Relaxed structures: Fm-3m AgBr(111) on P-3m1 La2O2S(0001)

2 cells of AgBr(111) on 2 of La2O2S(0001), with [1-10] along [11-20]; the film is strained by −0.4% and −0.4% in the plane and +0.7% along its normal. The learned potential PET-MAD placed the film on the substrate, for up to three pairs of terminations. DFT then relaxed up to 6 Å on each side of the interface, with the rest of the substrate held and the rest of the film rigid, and the same atoms of each slab alone.

The interface (14 Ag, 14 Br, 12 La, 12 O and 6 S atoms), relaxed in r2SCAN+rVV10:
58
Lattice="4.0424 0 0 0 7.0017 0 0 0 56" pbc="T T F"
O 4.037 2.33 6.874
O 2.016 5.831 6.874
La 2.015 1.164 7.443
La 4.036 4.665 7.443
S 4.037 0.001 9.41
S 2.016 3.501 9.41
La 4.035 2.331 11.367
La 2.014 5.832 11.367
O 2.021 1.167 11.999
O 0 4.668 11.999
O 0 2.334 13.779
O 2.021 5.835 13.779
La 2.021 1.167 14.414
La 0 4.668 14.414
S 0 0 16.355
S 2.021 3.501 16.355
La 0 2.334 18.296
La 2.021 5.835 18.296
O 2.021 1.167 18.931
O 0 4.668 18.931
O 0 2.334 20.711
O 2.021 5.835 20.711
La 2.02 1.171 21.345
La 4.042 4.666 21.349
S 2.021 3.51 23.295
S 4.042 6.998 23.282
La 4.038 2.297 25.248
La 2.025 5.881 25.221
O 2.012 1.158 25.703
O 0.005 4.687 25.778
Ag 0.187 4.532 28.001
Br 3.969 2.063 28.685
Br 2.132 6.144 28.708
Ag 2.01 3.476 30.12
Ag 0.112 6.97 30.574
Br 0.071 4.582 31.961
Br 2.105 1.187 32.092
Ag 0.077 2.318 33.694
Ag 2.098 5.818 33.694
Br 2.098 3.485 35.362
Br 0.077 6.985 35.362
Ag 2.098 1.151 37.03
Ag 0.077 4.652 37.03
Br 0.077 2.318 38.698
Br 2.098 5.818 38.698
Ag 2.098 3.485 40.365
Ag 0.077 6.985 40.365
Br 2.098 1.151 42.033
Br 0.077 4.652 42.033
Ag 0.077 2.318 43.701
Ag 2.098 5.818 43.701
Br 0.079 6.993 45.328
Br 2.106 3.489 45.419
Ag 2.095 1.142 47.037
Ag 0.073 4.679 47.194
Br 2.094 5.863 48.722
Ag 2.079 3.342 48.931
Br 0.062 1.705 49.12

The strained slab of Fm-3m AgBr(111) alone (14 Ag and 14 Br atoms), relaxed in r2SCAN+rVV10:
28
Lattice="4.0424 0 0 0 7.0017 0 0 0 34.56" pbc="T T F"
Br 2.087 6.435 6.851
Ag 0.063 4.831 7.183
Br 0.073 2.291 7.257
Ag 2.093 3.434 8.817
Ag 0.074 0.059 8.962
Br 0.078 4.686 10.55
Br 2.098 1.164 10.661
Ag 0.076 2.334 12.278
Ag 2.097 5.835 12.278
Br 0.076 0 13.946
Br 2.097 3.501 13.946
Ag 2.097 1.167 15.613
Ag 0.076 4.668 15.613
Br 0.076 2.334 17.281
Br 2.097 5.835 17.281
Ag 0.076 0 18.949
Ag 2.097 3.501 18.949
Br 2.097 1.167 20.617
Br 0.076 4.668 20.617
Ag 0.076 2.334 22.285
Ag 2.097 5.835 22.285
Br 0.078 0.008 23.912
Br 2.106 3.506 24.002
Ag 2.094 1.158 25.62
Ag 0.072 4.696 25.778
Br 2.093 5.88 27.306
Ag 2.078 3.358 27.515
Br 0.061 1.722 27.703

The interface (14 Ag, 14 Br, 12 La, 12 O and 6 S atoms), relaxed in r2SCAN+rVV10:
58
Lattice="4.0424 0 0 0 7.0017 0 0 0 60.48" pbc="T T F"
O 4.037 2.33 7.836
O 2.016 5.831 7.836
La 2.015 1.164 8.404
La 4.036 4.665 8.404
S 4.037 0.001 10.371
S 2.016 3.501 10.371
La 4.035 2.331 12.329
La 2.014 5.832 12.329
O 2.021 1.167 12.961
O 0 4.668 12.961
O 0 2.334 14.741
O 2.021 5.835 14.741
La 2.021 1.167 15.375
La 0 4.668 15.375
S 0 0 17.316
S 2.021 3.501 17.316
La 0 2.334 19.258
La 2.021 5.835 19.258
O 2.021 1.167 19.892
O 0 4.668 19.892
O 0 2.334 21.672
O 2.021 5.835 21.672
La 2.022 1.168 22.311
La 0 4.668 22.311
S 0.001 0.003 24.251
S 2.022 3.5 24.262
La 0.002 2.334 26.219
La 2.024 5.838 26.191
O 2.027 1.147 26.767
O 0.001 4.692 26.792
Br 0.067 2.303 29.524
Ag 2.09 1.064 30.838
Ag 0.062 4.373 31.036
Br 0.071 6.63 32.347
Br 2.089 3.206 32.842
Ag 0.07 1.977 34.31
Ag 2.093 5.609 34.284
Br 2.094 0.87 35.97
Br 0.072 4.371 35.97
Ag 2.094 3.204 37.638
Ag 0.072 6.705 37.638
Br 0.072 2.037 39.306
Br 2.094 5.538 39.306
Ag 2.094 0.87 40.974
Ag 0.072 4.371 40.974
Br 2.094 3.204 42.641
Br 0.072 6.705 42.641
Ag 0.072 2.037 44.309
Ag 2.094 5.538 44.309
Br 2.094 0.87 45.977
Br 0.072 4.371 45.977
Ag 2.091 3.335 47.67
Ag 0.075 6.584 47.677
Br 0.069 2.025 49.065
Br 2.087 5.627 49.662
Ag 2.093 0.959 50.906
Ag 0.093 4.003 51.112
Br 2.119 2.902 52.592

The strained slab of Fm-3m AgBr(111) alone (14 Ag and 14 Br atoms), relaxed in r2SCAN+rVV10:
28
Lattice="4.0424 0 0 0 7.0017 0 0 0 38.4" pbc="T T F"
Br 0.896 2.578 7.514
Ag 2.899 1.534 8.981
Ag 0.18 4.297 9.311
Br 3.933 6.598 10.582
Br 2.132 3.2 11.178
Ag 2.031 5.654 12.549
Ag 0.105 1.865 12.551
Br 2.104 0.875 14.264
Br 0.083 4.376 14.264
Ag 2.104 3.209 15.932
Ag 0.083 6.71 15.932
Br 0.083 2.042 17.599
Br 2.104 5.543 17.599
Ag 2.104 0.875 19.267
Ag 0.083 4.376 19.267
Br 2.104 3.209 20.935
Br 0.083 6.71 20.935
Ag 0.083 2.042 22.603
Ag 2.104 5.543 22.603
Br 2.104 0.875 24.271
Br 0.083 4.376 24.271
Ag 2.102 3.34 25.964
Ag 0.086 6.589 25.97
Br 0.08 2.031 27.359
Br 2.098 5.632 27.955
Ag 2.104 0.964 29.2
Ag 0.103 4.008 29.406
Br 2.129 2.907 30.886
